Relaxed structures from a DFT study of interstitial H at the 1/2⟨110⟩ edge dislocation in Rh (Fm-3m)

They can include metastable forms and reference structures, such as a clean host or a free molecule. Learned potentials proposed many of the starting structures, and made any amorphous part.

The defect in the perfect supercell (HRh288), relaxed in PBEsol with the first 44 atoms held:
289
Lattice="21.3903 0 0 10.6951 19.6482 0 0 0 9.2623" pbc="T T T"
Rh 5.348 0 0
Rh 8.021 0 0
Rh 16.043 6.549 0
Rh 18.717 6.549 0
Rh 4.011 2.183 0.772
Rh 6.685 2.183 0.772
Rh 9.358 2.183 0.772
Rh 17.38 8.733 0.772
Rh 17.38 15.282 0.772
Rh 6.685 0 2.316
Rh 14.706 6.549 2.316
Rh 17.38 6.549 2.316
Rh 20.053 6.549 2.316
Rh 17.38 13.099 2.316
Rh 5.348 2.183 3.087
Rh 8.021 2.183 3.087
Rh 16.043 8.733 3.087
Rh 18.717 8.733 3.087
Rh 12.032 4.366 3.859
Rh 22.727 4.366 3.859
Rh 17.38 10.916 3.859
Rh 17.38 17.465 3.859
Rh 5.348 0 4.631
Rh 8.021 0 4.631
Rh 16.043 6.549 4.631
Rh 18.717 6.549 4.631
Rh 4.011 2.183 5.403
Rh 6.685 2.183 5.403
Rh 9.358 2.183 5.403
Rh 17.38 8.733 5.403
Rh 17.38 15.282 5.403
Rh 6.685 0 6.947
Rh 14.706 6.549 6.947
Rh 17.38 6.549 6.947
Rh 20.053 6.549 6.947
Rh 17.38 13.099 6.947
Rh 5.348 2.183 7.719
Rh 8.021 2.183 7.719
Rh 16.043 8.733 7.719
Rh 18.717 8.733 7.719
Rh 12.032 4.366 8.49
Rh 22.727 4.366 8.49
Rh 17.38 10.916 8.49
Rh 17.38 17.465 8.49
Rh 0.002 0.002 0
Rh 2.675 0.001 0
Rh 10.694 0.001 0
Rh 13.367 0.002 -0.001
Rh 16.041 0.004 0
Rh 18.718 0.004 0
Rh 5.348 6.548 0.001
Rh 8.022 6.548 0.001
Rh 10.696 6.548 0
Rh 13.369 6.549 0
Rh 21.39 6.549 0
Rh 24.064 6.548 0
Rh 8.049 13.076 0.015
Rh 10.702 13.099 -0.001
Rh 13.372 13.098 0
Rh 16.044 13.099 0
Rh 18.716 13.099 0
Rh 21.387 13.098 0
Rh 26.71 13.076 0.015
Rh 1.338 2.184 0.772
Rh 12.031 2.184 0.772
Rh 14.705 2.185 0.771
Rh 17.38 2.185 0.771
Rh 20.054 2.184 0.771
Rh 6.685 8.729 0.773
Rh 9.36 8.73 0.772
Rh 12.033 8.732 0.772
Rh 14.707 8.732 0.772
Rh 20.053 8.732 0.772
Rh 22.727 8.732 0.772
Rh 25.4 8.73 0.772
Rh 9.371 15.287 0.778
Rh 12.037 15.283 0.772
Rh 14.708 15.282 0.772
Rh 20.052 15.282 0.772
Rh 22.723 15.283 0.771
Rh 25.388 15.287 0.778
Rh 28.075 15.305 0.802
Rh 2.674 4.366 1.544
Rh 5.348 4.366 1.544
Rh 8.021 4.366 1.544
Rh 10.695 4.366 1.544
Rh 13.369 4.367 1.544
Rh 16.043 4.367 1.543
Rh 18.717 4.367 1.543
Rh 21.391 4.367 1.544
Rh 8.022 10.91 1.546
Rh 10.697 10.914 1.544
Rh 13.37 10.915 1.544
Rh 16.043 10.916 1.544
Rh 18.717 10.916 1.544
Rh 21.39 10.915 1.544
Rh 24.063 10.914 1.544
Rh 26.738 10.91 1.546
Rh 10.699 17.468 1.544
Rh 13.371 17.466 1.544
Rh 16.043 17.465 1.544
Rh 18.716 17.465 1.544
Rh 21.389 17.466 1.544
Rh 24.061 17.468 1.544
Rh 26.735 17.471 1.544
Rh 29.415 17.47 1.544
Rh 1.338 0.001 2.316
Rh 4.011 0 2.316
Rh 9.358 0 2.316
Rh 12.031 0.001 2.316
Rh 14.705 0.003 2.316
Rh 17.38 0.003 2.316
Rh 20.055 0.003 2.316
Rh 4.011 6.548 2.316
Rh 6.685 6.548 2.316
Rh 9.359 6.548 2.316
Rh 12.033 6.549 2.316
Rh 22.727 6.549 2.316
Rh 9.363 13.098 2.319
Rh 12.036 13.098 2.316
Rh 14.707 13.099 2.316
Rh 20.053 13.099 2.316
Rh 22.724 13.098 2.316
Rh 25.398 13.098 2.318
Rh 28.076 13.093 2.327
Rh 2.675 2.183 3.087
Rh 10.695 2.183 3.088
Rh 13.368 2.185 3.087
Rh 16.043 2.185 3.086
Rh 18.717 2.185 3.086
Rh 21.391 2.184 3.087
Rh 5.347 8.73 3.088
Rh 8.022 8.73 3.088
Rh 10.696 8.731 3.088
Rh 13.37 8.732 3.087
Rh 21.39 8.732 3.087
Rh 24.063 8.731 3.087
Rh 10.7 15.283 3.088
Rh 13.371 15.282 3.087
Rh 16.043 15.282 3.087
Rh 18.716 15.282 3.087
Rh 21.389 15.282 3.087
Rh 24.06 15.283 3.088
Rh 26.734 15.283 3.088
Rh 29.417 15.282 3.089
Rh 4.011 4.365 3.86
Rh 6.685 4.365 3.86
Rh 9.358 4.366 3.86
Rh 14.706 4.367 3.859
Rh 17.38 4.367 3.858
Rh 20.053 4.367 3.859
Rh 6.685 10.912 3.861
Rh 9.361 10.913 3.859
Rh 12.034 10.914 3.859
Rh 14.707 10.915 3.859
Rh 20.053 10.915 3.859
Rh 22.726 10.915 3.859
Rh 25.399 10.913 3.859
Rh 12.034 17.466 3.859
Rh 14.707 17.465 3.859
Rh 20.053 17.465 3.859
Rh 22.726 17.466 3.859
Rh 25.399 17.468 3.859
Rh 28.075 17.469 3.858
Rh 30.751 17.468 3.859
Rh 0.001 0.001 4.631
Rh 2.675 0 4.631
Rh 10.695 0.001 4.631
Rh 13.368 0.002 4.631
Rh 16.042 0.003 4.63
Rh 18.718 0.003 4.63
Rh 5.347 6.547 4.632
Rh 8.022 6.547 4.632
Rh 10.696 6.548 4.631
Rh 13.37 6.549 4.631
Rh 21.39 6.549 4.631
Rh 24.063 6.548 4.631
Rh 8.026 13.098 4.63
Rh 10.7 13.098 4.63
Rh 13.371 13.098 4.631
Rh 16.044 13.099 4.631
Rh 18.716 13.099 4.631
Rh 21.389 13.098 4.631
Rh 24.06 13.098 4.63
Rh 26.734 13.099 4.63
Rh 1.337 2.183 5.403
Rh 12.032 2.183 5.403
Rh 14.706 2.184 5.402
Rh 17.38 2.184 5.402
Rh 20.054 2.184 5.402
Rh 6.685 8.729 5.403
Rh 9.36 8.73 5.403
Rh 12.033 8.731 5.403
Rh 14.707 8.732 5.403
Rh 20.053 8.732 5.403
Rh 22.726 8.731 5.403
Rh 25.4 8.73 5.403
Rh 9.363 15.282 5.4
Rh 12.036 15.283 5.403
Rh 14.707 15.282 5.403
Rh 20.052 15.282 5.403
Rh 22.724 15.283 5.402
Rh 25.398 15.283 5.399
Rh 28.075 15.288 5.391
Rh 2.674 4.365 6.175
Rh 5.348 4.365 6.176
Rh 8.022 4.365 6.176
Rh 10.695 4.365 6.175
Rh 13.369 4.366 6.174
Rh 16.043 4.367 6.174
Rh 18.717 4.367 6.174
Rh 21.39 4.366 6.174
Rh 8.025 10.91 6.174
Rh 10.698 10.913 6.174
Rh 13.371 10.915 6.175
Rh 16.043 10.915 6.175
Rh 18.716 10.915 6.175
Rh 21.389 10.915 6.174
Rh 24.061 10.913 6.174
Rh 26.735 10.911 6.174
Rh 10.697 17.466 6.174
Rh 13.37 17.466 6.175
Rh 16.043 17.465 6.175
Rh 18.716 17.465 6.175
Rh 21.389 17.466 6.175
Rh 24.062 17.467 6.174
Rh 26.738 17.47 6.172
Rh 29.412 17.47 6.172
Rh 1.338 0.001 6.946
Rh 4.011 0 6.947
Rh 9.358 0 6.947
Rh 12.031 0.001 6.946
Rh 14.705 0.003 6.946
Rh 17.38 0.004 6.945
Rh 20.055 0.003 6.946
Rh 4.01 6.548 6.947
Rh 6.685 6.547 6.947
Rh 9.359 6.548 6.947
Rh 12.033 6.548 6.947
Rh 22.726 6.548 6.947
Rh 9.372 13.094 6.941
Rh 12.037 13.098 6.947
Rh 14.708 13.099 6.947
Rh 20.052 13.099 6.947
Rh 22.723 13.098 6.947
Rh 25.388 13.094 6.941
Rh 28.075 13.076 6.915
Rh 2.674 2.183 7.718
Rh 10.695 2.183 7.718
Rh 13.368 2.184 7.718
Rh 16.043 2.185 7.718
Rh 18.717 2.185 7.718
Rh 21.391 2.184 7.718
Rh 5.346 8.728 7.718
Rh 8.023 8.728 7.718
Rh 10.697 8.73 7.719
Rh 13.37 8.732 7.719
Rh 21.39 8.732 7.719
Rh 24.063 8.73 7.719
Rh 10.702 15.282 7.719
Rh 13.373 15.283 7.718
Rh 16.044 15.282 7.719
Rh 18.716 15.282 7.718
Rh 21.387 15.283 7.718
Rh 24.058 15.282 7.718
Rh 26.71 15.305 7.703
Rh 29.44 15.304 7.703
Rh 4.011 4.366 8.491
Rh 6.685 4.365 8.491
Rh 9.359 4.366 8.491
Rh 14.706 4.367 8.49
Rh 17.38 4.367 8.49
Rh 20.054 4.367 8.49
Rh 6.685 10.9 8.491
Rh 9.362 10.911 8.489
Rh 12.035 10.914 8.49
Rh 14.707 10.915 8.49
Rh 20.053 10.915 8.49
Rh 22.725 10.914 8.49
Rh 25.398 10.911 8.489
H 28.074 14.189 8.49
Rh 12.035 17.466 8.49
Rh 14.707 17.465 8.49
Rh 20.053 17.465 8.49
Rh 22.725 17.467 8.49
Rh 25.398 17.47 8.491
Rh 28.075 17.481 8.49
Rh 30.752 17.47 8.492
Rh 24.058 13.099 9.261

The defect in the perfect supercell (HRh288), relaxed in PBEsol with the first 48 atoms held:
289
Lattice="21.3903 0 0 10.6951 19.6482 0 0 0 9.2623" pbc="T T T"
Rh 8.021 0 0
Rh 16.043 6.549 0
Rh 18.717 6.549 0
Rh 21.39 6.549 0
Rh 18.717 13.099 0
Rh 6.685 2.183 0.772
Rh 9.358 2.183 0.772
Rh 17.38 8.733 0.772
Rh 20.053 8.733 0.772
Rh 2.674 4.366 1.544
Rh 5.348 4.366 1.544
Rh 10.695 4.366 1.544
Rh 13.369 4.366 1.544
Rh 18.717 10.916 1.544
Rh 18.717 17.465 1.544
Rh 17.38 6.549 2.316
Rh 20.053 6.549 2.316
Rh 5.348 2.183 3.087
Rh 8.021 2.183 3.087
Rh 10.695 2.183 3.087
Rh 18.717 8.733 3.087
Rh 18.717 15.282 3.087
Rh 4.011 4.366 3.859
Rh 12.032 4.366 3.859
Rh 8.021 0 4.631
Rh 16.043 6.549 4.631
Rh 18.717 6.549 4.631
Rh 21.39 6.549 4.631
Rh 18.717 13.099 4.631
Rh 6.685 2.183 5.403
Rh 9.358 2.183 5.403
Rh 17.38 8.733 5.403
Rh 20.053 8.733 5.403
Rh 2.674 4.366 6.175
Rh 5.348 4.366 6.175
Rh 10.695 4.366 6.175
Rh 13.369 4.366 6.175
Rh 18.717 10.916 6.175
Rh 18.717 17.465 6.175
Rh 17.38 6.549 6.947
Rh 20.053 6.549 6.947
Rh 5.348 2.183 7.719
Rh 8.021 2.183 7.719
Rh 10.695 2.183 7.719
Rh 18.717 8.733 7.719
Rh 18.717 15.282 7.719
Rh 4.011 4.366 8.49
Rh 12.032 4.366 8.49
Rh 0.003 0.004 -0.001
Rh 2.676 0.001 -0.001
Rh 5.349 0 0
Rh 10.694 0.001 0
Rh 13.367 0.002 -0.001
Rh 5.347 6.547 0.001
Rh 8.022 6.546 0.001
Rh 10.696 6.547 0
Rh 13.37 6.548 0
Rh 24.064 6.549 0
Rh 8.023 13.003 0
Rh 13.375 13.097 0
Rh 16.045 13.098 0
Rh 21.389 13.098 0
Rh 24.06 13.097 0
H 29.407 14.734 0.002
Rh 1.338 2.185 0.771
Rh 4.011 2.184 0.772
Rh 12.031 2.184 0.772
Rh 14.705 2.185 0.771
Rh 17.379 2.186 0.77
Rh 20.054 2.186 0.771
Rh 6.683 8.726 0.773
Rh 9.36 8.726 0.773
Rh 12.034 8.73 0.772
Rh 14.707 8.732 0.772
Rh 22.727 8.732 0.772
Rh 25.4 8.731 0.772
Rh 9.437 15.313 0.813
Rh 12.053 15.282 0.77
Rh 14.713 15.282 0.773
Rh 17.382 15.282 0.772
Rh 20.052 15.282 0.772
Rh 22.721 15.282 0.773
Rh 25.38 15.283 0.771
Rh 27.995 15.315 0.815
Rh 8.021 4.365 1.545
Rh 16.043 4.367 1.543
Rh 18.717 4.368 1.542
Rh 21.391 4.367 1.543
Rh 10.698 10.912 1.544
Rh 13.371 10.914 1.544
Rh 16.044 10.915 1.544
Rh 21.39 10.915 1.544
Rh 24.063 10.914 1.544
Rh 26.736 10.913 1.545
Rh 10.706 17.48 1.547
Rh 13.375 17.468 1.545
Rh 16.045 17.465 1.544
Rh 21.388 17.466 1.544
Rh 24.058 17.468 1.544
Rh 26.727 17.48 1.547
Rh 29.412 17.476 1.543
Rh 8.022 10.899 1.553
Rh 1.341 0.004 2.316
Rh 4.012 0.001 2.316
Rh 6.685 0 2.316
Rh 9.358 0 2.316
Rh 12.031 0.001 2.316
Rh 14.703 0.005 2.316
Rh 17.379 0.005 2.315
Rh 20.055 0.005 2.315
Rh 4.01 6.549 2.316
Rh 6.684 6.547 2.317
Rh 9.359 6.547 2.317
Rh 12.033 6.548 2.316
Rh 14.706 6.549 2.316
Rh 22.727 6.549 2.316
Rh 9.362 13.093 2.323
Rh 12.036 13.097 2.315
Rh 14.709 13.098 2.316
Rh 17.381 13.099 2.316
Rh 20.053 13.099 2.316
Rh 22.725 13.098 2.316
Rh 25.398 13.098 2.316
Rh 28.073 13.093 2.322
Rh 2.676 2.186 3.088
Rh 13.368 2.185 3.088
Rh 16.042 2.185 3.087
Rh 18.717 2.187 3.085
Rh 21.392 2.185 3.087
Rh 5.347 8.73 3.088
Rh 8.022 8.727 3.09
Rh 10.697 8.73 3.088
Rh 13.37 8.732 3.088
Rh 16.044 8.732 3.088
Rh 21.39 8.732 3.087
Rh 24.064 8.732 3.088
Rh 10.708 15.282 3.098
Rh 13.376 15.282 3.089
Rh 16.046 15.282 3.088
Rh 21.388 15.282 3.088
Rh 24.058 15.283 3.089
Rh 26.726 15.283 3.098
Rh 29.413 15.282 3.091
Rh 6.685 4.365 3.86
Rh 9.358 4.365 3.86
Rh 14.706 4.367 3.859
Rh 17.38 4.367 3.858
Rh 20.054 4.367 3.858
Rh 22.728 4.367 3.859
Rh 6.684 10.912 3.861
Rh 9.36 10.911 3.861
Rh 12.034 10.914 3.86
Rh 14.707 10.915 3.859
Rh 17.38 10.915 3.859
Rh 20.054 10.916 3.86
Rh 22.727 10.915 3.859
Rh 25.4 10.914 3.86
Rh 12.038 17.468 3.861
Rh 14.709 17.466 3.86
Rh 17.381 17.465 3.86
Rh 20.053 17.465 3.86
Rh 22.725 17.466 3.86
Rh 25.396 17.469 3.861
Rh 28.073 17.47 3.856
Rh 30.752 17.469 3.856
Rh 0.002 0.003 4.631
Rh 2.676 0.002 4.631
Rh 5.349 0 4.631
Rh 10.694 0.001 4.631
Rh 13.368 0.002 4.631
Rh 16.042 0.003 4.63
Rh 18.717 0.005 4.627
Rh 5.347 6.548 4.632
Rh 8.021 6.546 4.633
Rh 10.696 6.548 4.632
Rh 13.37 6.549 4.631
Rh 24.064 6.549 4.631
Rh 8.022 13.097 4.631
Rh 10.7 13.096 4.631
Rh 13.373 13.097 4.631
Rh 16.044 13.098 4.631
Rh 21.39 13.099 4.631
Rh 24.062 13.098 4.631
Rh 26.735 13.097 4.631
Rh 1.338 2.184 5.403
Rh 4.012 2.183 5.403
Rh 12.031 2.184 5.403
Rh 14.705 2.184 5.402
Rh 17.38 2.185 5.402
Rh 20.054 2.185 5.401
Rh 6.684 8.729 5.403
Rh 9.359 8.729 5.403
Rh 12.034 8.73 5.403
Rh 14.707 8.732 5.403
Rh 22.727 8.732 5.403
Rh 25.4 8.73 5.403
Rh 9.368 15.283 5.39
Rh 12.039 15.282 5.404
Rh 14.709 15.282 5.404
Rh 17.381 15.282 5.403
Rh 20.053 15.282 5.403
Rh 22.726 15.282 5.404
Rh 25.395 15.283 5.404
Rh 28.066 15.283 5.39
Rh 8.021 4.364 6.176
Rh 16.043 4.367 6.174
Rh 18.717 4.367 6.174
Rh 21.391 4.367 6.174
Rh 8.022 10.912 6.175
Rh 10.698 10.912 6.173
Rh 13.372 10.914 6.175
Rh 16.044 10.915 6.175
Rh 21.39 10.915 6.175
Rh 24.063 10.914 6.174
Rh 26.736 10.913 6.174
Rh 10.698 17.467 6.174
Rh 13.372 17.466 6.175
Rh 16.044 17.465 6.175
Rh 21.389 17.465 6.175
Rh 24.062 17.466 6.175
Rh 26.736 17.468 6.174
Rh 29.412 17.481 6.164
Rh 1.339 0.001 6.946
Rh 4.012 0 6.947
Rh 6.685 0 6.947
Rh 9.358 0 6.947
Rh 12.031 0.001 6.947
Rh 14.704 0.002 6.946
Rh 17.379 0.004 6.945
Rh 20.055 0.004 6.945
Rh 4.009 6.547 6.946
Rh 6.684 6.547 6.947
Rh 9.359 6.547 6.947
Rh 12.034 6.547 6.946
Rh 14.707 6.549 6.947
Rh 22.727 6.549 6.947
Rh 9.366 13.093 6.942
Rh 12.037 13.097 6.946
Rh 14.709 13.098 6.946
Rh 17.381 13.098 6.947
Rh 20.053 13.099 6.946
Rh 22.725 13.098 6.947
Rh 25.397 13.098 6.946
Rh 28.069 13.094 6.942
Rh 29.413 15.314 7.63
Rh 2.675 2.184 7.718
Rh 13.368 2.184 7.718
Rh 16.043 2.184 7.718
Rh 18.717 2.186 7.717
Rh 21.391 2.184 7.718
Rh 5.346 8.727 7.718
Rh 8.022 8.725 7.718
Rh 10.698 8.727 7.718
Rh 13.371 8.73 7.718
Rh 16.044 8.732 7.719
Rh 21.39 8.732 7.718
Rh 24.063 8.731 7.718
Rh 10.706 15.281 7.714
Rh 13.376 15.282 7.719
Rh 16.046 15.282 7.719
Rh 21.388 15.282 7.719
Rh 24.058 15.282 7.719
Rh 26.729 15.282 7.714
Rh 6.684 4.365 8.491
Rh 9.358 4.365 8.491
Rh 14.706 4.366 8.49
Rh 17.38 4.367 8.489
Rh 20.054 4.367 8.489
Rh 22.728 4.367 8.49
Rh 6.676 10.899 8.486
Rh 9.368 10.899 8.486
Rh 12.036 10.912 8.49
Rh 14.707 10.914 8.49
Rh 17.381 10.915 8.49
Rh 20.053 10.915 8.49
Rh 22.727 10.915 8.49
Rh 25.398 10.913 8.49
Rh 12.036 17.467 8.49
Rh 14.709 17.466 8.49
Rh 17.381 17.465 8.491
Rh 20.053 17.465 8.491
Rh 22.725 17.466 8.49
Rh 25.398 17.467 8.489
Rh 28.073 17.476 8.488
Rh 30.752 17.475 8.488
Rh 16.041 0.004 9.261
Rh 18.717 0.004 9.261
Rh 10.706 13.093 9.26
Rh 26.729 13.095 9.26
